Relaxed point defects in AgCuZnSnSe4 (I-4)

Each is one defect in a periodic cell, named by the atoms that it adds and removes. Nearby atoms may have rearranged, and its site needn't be the most stable one. Unless it was free, the lattice is the bulk crystal's, which may come from another functional.

Cu in place of one Zn atom (Ag16Cu17Se64Sn16Zn15, charge -1), relaxed in r2SCAN+rVV10:
128
Lattice="0 -11.608 -11.5311 -11.608 0 -11.5311 11.608 0 -11.5311" pbc="T T T"
Ag 0.002 -11.605 -34.566
Sn 2.877 -11.561 -31.686
Cu 0.028 -8.728 -31.693
Se 1.27 -10.187 -30.265
Zn -5.777 -11.599 -28.84
Ag -2.872 -8.731 -28.776
Ag 2.873 -8.734 -28.849
Zn 0.008 -5.828 -28.829
Se -1.405 -10.346 -27.392
Se 4.349 -10.302 -27.363
Se 1.44 -7.134 -27.355
Cu -2.882 -11.585 -25.961
Sn -0.039 -8.738 -25.963
Sn -5.797 -8.703 -25.937
Sn 5.803 -8.716 -25.949
Cu -2.899 -5.812 -25.945
Cu 2.893 -5.815 -25.946
Sn -0.002 -2.906 -25.939
Se -4.206 -10.165 -24.536
Se 1.596 -10.156 -24.545
Se 7.404 -10.16 -24.534
Se 4.219 -7.252 -24.535
Se -1.586 -7.243 -24.521
Se 1.6 -4.355 -24.533
Ag 0.003 -11.607 -23.078
Ag 5.809 -11.598 -23.055
Zn -8.692 -8.704 -23.064
Zn -2.904 -8.698 -23.072
Zn 2.9 -8.715 -23.08
Zn 8.717 -8.714 -23.056
Ag -5.8 -5.806 -23.052
Ag 5.807 -5.806 -23.053
Ag 0.009 -5.8 -23.049
Se -7.246 -10.019 -21.611
Se -1.458 -10.019 -21.604
Se 4.347 -10.013 -21.595
Se 10.144 -10.022 -21.583
Se -4.344 -7.397 -21.587
Se 1.467 -7.398 -21.598
Se 7.269 -7.392 -21.597
Se -1.454 -4.21 -21.595
Se 4.345 -4.217 -21.6
Se 1.468 -1.586 -21.584
Sn -2.903 -11.605 -20.178
Cu -5.811 -8.706 -20.176
Cu 0 -8.704 -20.184
Cu 5.818 -8.713 -20.176
Sn -8.705 -5.813 -20.175
Sn -2.9 -5.798 -20.177
Sn 2.898 -5.801 -20.167
Sn 8.714 -5.806 -20.166
Cu -5.797 -2.904 -20.175
Cu -0.02 -2.88 -20.163
Sn -2.873 -0.044 -20.153
Se -4.495 -10.153 -18.764
Se 1.315 -10.151 -18.77
Se 7.138 -10.153 -18.773
Se -7.116 -7.265 -18.758
Se -1.301 -7.25 -18.77
Se 4.503 -7.263 -18.772
Se 10.301 -7.278 -18.767
Se -4.495 -4.354 -18.759
Se 1.315 -4.329 -18.765
Se 7.11 -4.343 -18.771
Se 4.478 -1.452 -18.778
Se -1.268 -1.427 -18.735
Ag -2.896 -8.698 -17.294
Ag 2.912 -8.704 -17.286
Zn -5.805 -5.811 -17.297
Zn 0 -5.779 -17.299
Zn 5.805 -5.802 -17.305
Ag -8.7 -2.908 -17.292
Ag -2.874 -2.886 -17.326
Ag 8.704 -2.905 -17.285
Cu -0.004 -0.003 -17.309
Zn 5.785 -0.008 -17.31
Ag 2.879 -2.862 -17.248
Se 1.405 -1.262 -15.859
Se -1.438 -10.295 -15.831
Se 4.374 -10.299 -15.831
Se -4.356 -7.116 -15.828
Se 1.446 -7.111 -15.837
Se 7.248 -7.117 -15.837
Se -7.247 -4.499 -15.827
Se -1.436 -4.477 -15.824
Se 4.362 -4.485 -15.838
Se 10.169 -4.5 -15.833
Se -4.343 -1.312 -15.836
Se 7.24 -1.311 -15.831
Cu 2.904 -11.604 -14.415
Sn 0.007 -8.701 -14.409
Cu -2.893 -5.794 -14.417
Cu 2.904 -5.794 -14.418
Sn -5.799 -2.895 -14.419
Sn 0.044 -2.875 -14.432
Sn 5.803 -2.905 -14.403
Cu 2.888 -0.034 -14.426
Se 1.595 -10.16 -12.999
Se -1.594 -7.252 -13.003
Se 4.213 -7.243 -13.009
Se -4.214 -4.358 -13.004
Se 1.592 -4.369 -12.991
Se 7.403 -4.362 -13.005
Se -1.589 -1.455 -13.013
Se -7.397 -1.448 -13.005
Se 4.214 -1.446 -12.997
Se 10.019 -1.446 -12.997
Ag -0.003 -5.81 -11.518
Zn -8.71 -2.89 -11.525
Zn -2.891 -2.899 -11.549
Zn 2.906 -2.915 -11.539
Zn 8.702 -2.901 -11.529
Ag -5.797 -0.009 -11.529
Se 1.461 -7.401 -10.064
Se -1.459 -4.214 -10.066
Se 4.348 -4.218 -10.056
Se -4.339 -1.597 -10.066
Se 1.463 -1.591 -10.072
Se 7.253 -1.592 -10.074
Cu 0.004 -2.904 -8.651
Cu -5.813 -2.895 -8.649
Sn 2.907 -0.005 -8.647
Se 1.309 -4.356 -7.236
Se -1.309 -1.457 -7.238
Se 4.502 -1.454 -7.233
Zn 0.004 -0.001 -5.773
Se 1.444 -1.316 -4.3
Cu -2.901 -0.002 -2.884

One Cu vacancy (Ag16Cu15Se64Sn16Zn16, charge -1), relaxed in r2SCAN+rVV10:
127
Lattice="0 -11.608 -11.5311 -11.608 0 -11.5311 11.608 0 -11.5311" pbc="T T T"
Sn 2.878 -11.585 -31.673
Se 1.234 -10.133 -30.404
Zn 0.05 -11.589 -28.884
Ag 2.832 -8.765 -28.9
Zn 5.789 -11.605 -28.834
Se -1.436 -10.299 -27.396
Se 4.344 -10.276 -27.381
Se 1.436 -7.115 -27.399
Cu -2.886 -11.599 -25.965
Cu 2.903 -11.605 -25.957
Sn 0 -8.706 -25.975
Cu 2.883 -5.813 -25.967
Sn 5.799 -8.714 -25.938
Se -4.202 -10.164 -24.543
Se 1.587 -10.158 -24.547
Se 7.392 -10.159 -24.522
Se -1.587 -7.253 -24.546
Se 4.2 -7.248 -24.542
Se 1.594 -4.356 -24.542
Ag -5.798 -11.604 -23.058
Zn -2.898 -8.705 -23.076
Zn 2.899 -8.708 -23.074
Ag -5.798 -5.799 -23.052
Ag 0 -5.802 -23.063
Ag 5.792 -5.807 -23.056
Zn 2.885 -2.89 -23.065
Ag 11.546 -11.522 -22.971
Zn 8.72 -8.749 -23.006
Se -7.26 -10.039 -21.596
Se -1.46 -10.02 -21.598
Se 4.347 -10.009 -21.591
Se -4.347 -7.404 -21.594
Se 1.46 -7.392 -21.597
Se 7.256 -7.371 -21.592
Se -1.457 -4.213 -21.597
Se 4.335 -4.21 -21.6
Se 1.46 -1.569 -21.602
Se 10.149 -9.951 -21.481
Sn 8.717 -11.598 -20.204
Cu -5.826 -8.705 -20.176
Cu -0.001 -8.706 -20.18
Cu 5.823 -8.707 -20.171
Sn -2.905 -5.804 -20.18
Sn 2.902 -5.802 -20.167
Cu -5.806 -2.901 -20.167
Cu 0.003 -2.882 -20.186
Sn 8.727 -5.826 -20.138
Se 10.372 -7.279 -18.872
Se 1.31 -10.152 -18.764
Se 7.131 -10.157 -18.758
Se -4.499 -10.149 -18.767
Se -7.13 -7.254 -18.763
Se -1.312 -7.261 -18.766
Se 4.497 -7.263 -18.764
Se -4.497 -4.357 -18.761
Se 1.301 -4.346 -18.769
Se 7.111 -4.346 -18.773
Se -1.327 -1.461 -18.766
Se 4.494 -1.456 -18.776
Ag 8.778 -8.645 -17.36
Zn 11.557 -5.823 -17.353
Zn -0.005 -11.606 -17.294
Zn 5.815 -11.593 -17.3
Ag -2.906 -8.707 -17.282
Ag 2.903 -8.705 -17.28
Zn -5.816 -5.819 -17.301
Zn 0 -5.808 -17.294
Zn 5.814 -5.805 -17.3
Ag -2.899 -2.911 -17.286
Ag 2.908 -2.91 -17.293
Ag 8.696 -2.891 -17.29
Se -1.442 -10.291 -15.817
Se 4.362 -10.297 -15.82
Se -4.363 -7.116 -15.821
Se 1.439 -7.122 -15.817
Se 7.262 -7.134 -15.849
Se -7.249 -4.492 -15.832
Se -1.443 -4.502 -15.819
Se 4.365 -4.5 -15.823
Se 10.165 -4.486 -15.837
Se -4.36 -1.314 -15.832
Se 1.444 -1.318 -15.837
Se 7.239 -1.301 -15.823
Cu 2.889 -11.591 -14.393
Sn -0.002 -8.706 -14.375
Sn 5.807 -8.697 -14.408
Cu -2.894 -5.82 -14.392
Cu 2.896 -5.801 -14.4
Cu 8.704 -5.805 -14.425
Sn -5.805 -2.902 -14.408
Sn 0.009 -2.907 -14.406
Sn 5.803 -2.901 -14.406
Sn 11.597 -2.896 -14.406
Cu 8.706 0.001 -14.399
Se 1.594 -10.153 -12.965
Se -1.597 -7.259 -12.964
Se 4.215 -7.25 -12.995
Se -4.212 -4.36 -12.999
Se 1.571 -4.377 -12.977
Se 7.405 -4.353 -13.005
Se 4.201 -1.45 -13.004
Se -7.398 -1.445 -13
Se -1.595 -1.449 -13.009
Se 10.034 -1.425 -12.976
Zn 2.885 -8.658 -11.482
Zn -2.889 -2.914 -11.533
Zn 2.899 -2.915 -11.532
Zn 8.707 -2.888 -11.532
Ag 0 0 -11.533
Ag 5.796 -0.005 -11.52
Ag 0.055 -5.885 -11.442
Se -1.464 -4.236 -10.069
Se 4.355 -4.205 -10.062
Se -4.338 -1.593 -10.069
Se 1.456 -1.59 -10.066
Se 7.252 -1.599 -10.059
Se 1.455 -7.459 -9.953
Sn 2.889 -5.813 -8.676
Cu -5.806 -2.901 -8.659
Cu -0.005 -2.921 -8.656
Sn -2.905 -0.001 -8.638
Sn 2.903 0 -8.647
Se 1.326 -4.343 -7.236
Se -1.304 -1.459 -7.24
Se 4.497 -1.447 -7.229
Ag 2.897 -2.894 -5.754
Se 1.441 -1.303 -4.289

One Ag vacancy (Ag15Cu16Se64Sn16Zn16, charge -1), relaxed in r2SCAN+rVV10:
127
Lattice="0 -11.608 -11.5311 -11.608 0 -11.5311 11.608 0 -11.5311" pbc="T T T"
Se 1.312 -10.157 -30.316
Ag 2.898 -8.726 -28.819
Se -1.443 -10.305 -27.372
Se 4.376 -10.301 -27.362
Se 1.445 -7.121 -27.36
Sn -0.006 -8.713 -25.946
Sn 5.83 -8.723 -25.921
Cu -2.897 -5.797 -25.931
Cu 2.898 -5.799 -25.933
Se -4.222 -10.163 -24.534
Se 1.594 -10.163 -24.534
Se 7.439 -10.171 -24.529
Se -1.585 -7.251 -24.527
Se 4.224 -7.25 -24.532
Se 1.595 -4.342 -24.535
Ag 5.836 -11.605 -23.051
Zn -2.913 -8.703 -23.073
Zn 2.91 -8.703 -23.07
Zn 8.814 -8.774 -23.019
Ag 0.003 -5.78 -23.048
Ag 5.808 -5.808 -23.015
Zn 2.809 -2.84 -23.008
Se 10.293 -10.231 -21.764
Se 1.326 -1.384 -21.762
Se -7.282 -10.015 -21.594
Se -1.459 -10.012 -21.598
Se 4.354 -10.02 -21.601
Se -4.351 -7.389 -21.598
Se 1.463 -7.391 -21.599
Se 7.304 -7.432 -21.615
Se -1.447 -4.182 -21.6
Se 4.316 -4.187 -21.61
Cu 11.53 -8.811 -20.269
Cu 0.083 -2.802 -20.269
Sn 2.898 -11.604 -20.18
Sn 8.752 -11.575 -20.229
Cu -5.813 -8.713 -20.176
Cu 0.005 -8.703 -20.171
Cu 5.819 -8.706 -20.178
Sn -2.888 -5.784 -20.2
Sn 2.901 -5.792 -20.177
Sn 8.709 -5.82 -20.179
Cu -5.796 -2.897 -20.173
Cu 5.796 -2.904 -20.178
Sn 2.858 -0.035 -20.227
Se -4.489 -10.156 -18.768
Se 1.309 -10.156 -18.761
Se 7.136 -10.157 -18.781
Se -7.122 -7.259 -18.77
Se -1.309 -7.25 -18.774
Se 4.499 -7.258 -18.775
Se 10.321 -7.29 -18.808
Se -4.487 -4.351 -18.767
Se 7.118 -4.352 -18.774
Se 1.293 -4.32 -18.805
Se -1.308 -1.455 -18.789
Se 4.477 -1.456 -18.783
Zn 5.798 -11.593 -17.306
Ag -2.886 -8.709 -17.28
Ag 2.915 -8.71 -17.28
Ag 8.716 -8.693 -17.298
Zn -5.806 -5.805 -17.307
Zn 0.013 -5.795 -17.311
Zn 5.812 -5.808 -17.306
Zn 11.603 -5.818 -17.309
Ag -2.897 -2.881 -17.289
Ag 2.904 -2.921 -17.293
Ag 8.698 -2.9 -17.273
Zn 0.005 -0.006 -17.33
Se -1.441 -10.299 -15.814
Se 4.331 -10.318 -15.801
Se -4.361 -7.118 -15.833
Se 1.447 -7.124 -15.83
Se 7.251 -7.118 -15.825
Se -7.249 -4.492 -15.832
Se -1.441 -4.492 -15.836
Se 4.369 -4.499 -15.828
Se 10.169 -4.49 -15.827
Se -4.374 -1.311 -15.829
Se 1.451 -1.312 -15.839
Se 7.279 -1.292 -15.801
Sn 0.035 -8.737 -14.376
Sn 5.79 -8.71 -14.416
Cu -2.898 -5.809 -14.407
Cu 2.902 -5.812 -14.404
Sn -5.832 -2.887 -14.39
Sn 0.004 -2.899 -14.417
Sn 5.819 -2.9 -14.416
Sn 11.575 -2.872 -14.369
Cu -2.907 0 -14.411
Cu 2.909 -0.002 -14.41
Cu 2.798 -11.53 -14.317
Cu 8.812 -0.079 -14.318
Se -1.59 -7.266 -13.01
Se 4.189 -7.28 -12.993
Se -4.223 -4.362 -13.004
Se 1.589 -4.359 -13.003
Se 7.423 -4.328 -12.994
Se -7.437 -1.44 -12.995
Se -1.592 -1.449 -13.002
Se 4.226 -1.446 -13.001
Se 1.396 -10.268 -12.851
Se 10.211 -1.34 -12.847
Zn 2.841 -8.787 -11.592
Ag 5.806 -5.803 -11.555
Zn 8.766 -2.82 -11.586
Ag 0.001 -5.827 -11.521
Zn -2.905 -2.914 -11.54
Zn 2.917 -2.91 -11.546
Ag -5.833 -0.003 -11.521
Ag 0.001 0 -11.515
Se 1.448 -7.429 -10.072
Se -1.456 -4.222 -10.068
Se 4.354 -4.222 -10.066
Se -4.348 -1.592 -10.073
Se 1.463 -1.6 -10.071
Se 7.282 -1.595 -10.06
Sn 2.887 -5.825 -8.671
Cu -0.002 -2.906 -8.641
Sn -2.9 -0.005 -8.649
Se 1.313 -4.359 -7.241
Se -1.308 -1.456 -7.233
Se 4.49 -1.452 -7.238
Zn -5.796 -0.019 -5.777
Ag 2.886 -2.896 -5.747
Zn 0 -0.003 -5.745
Se 1.441 -1.312 -4.279
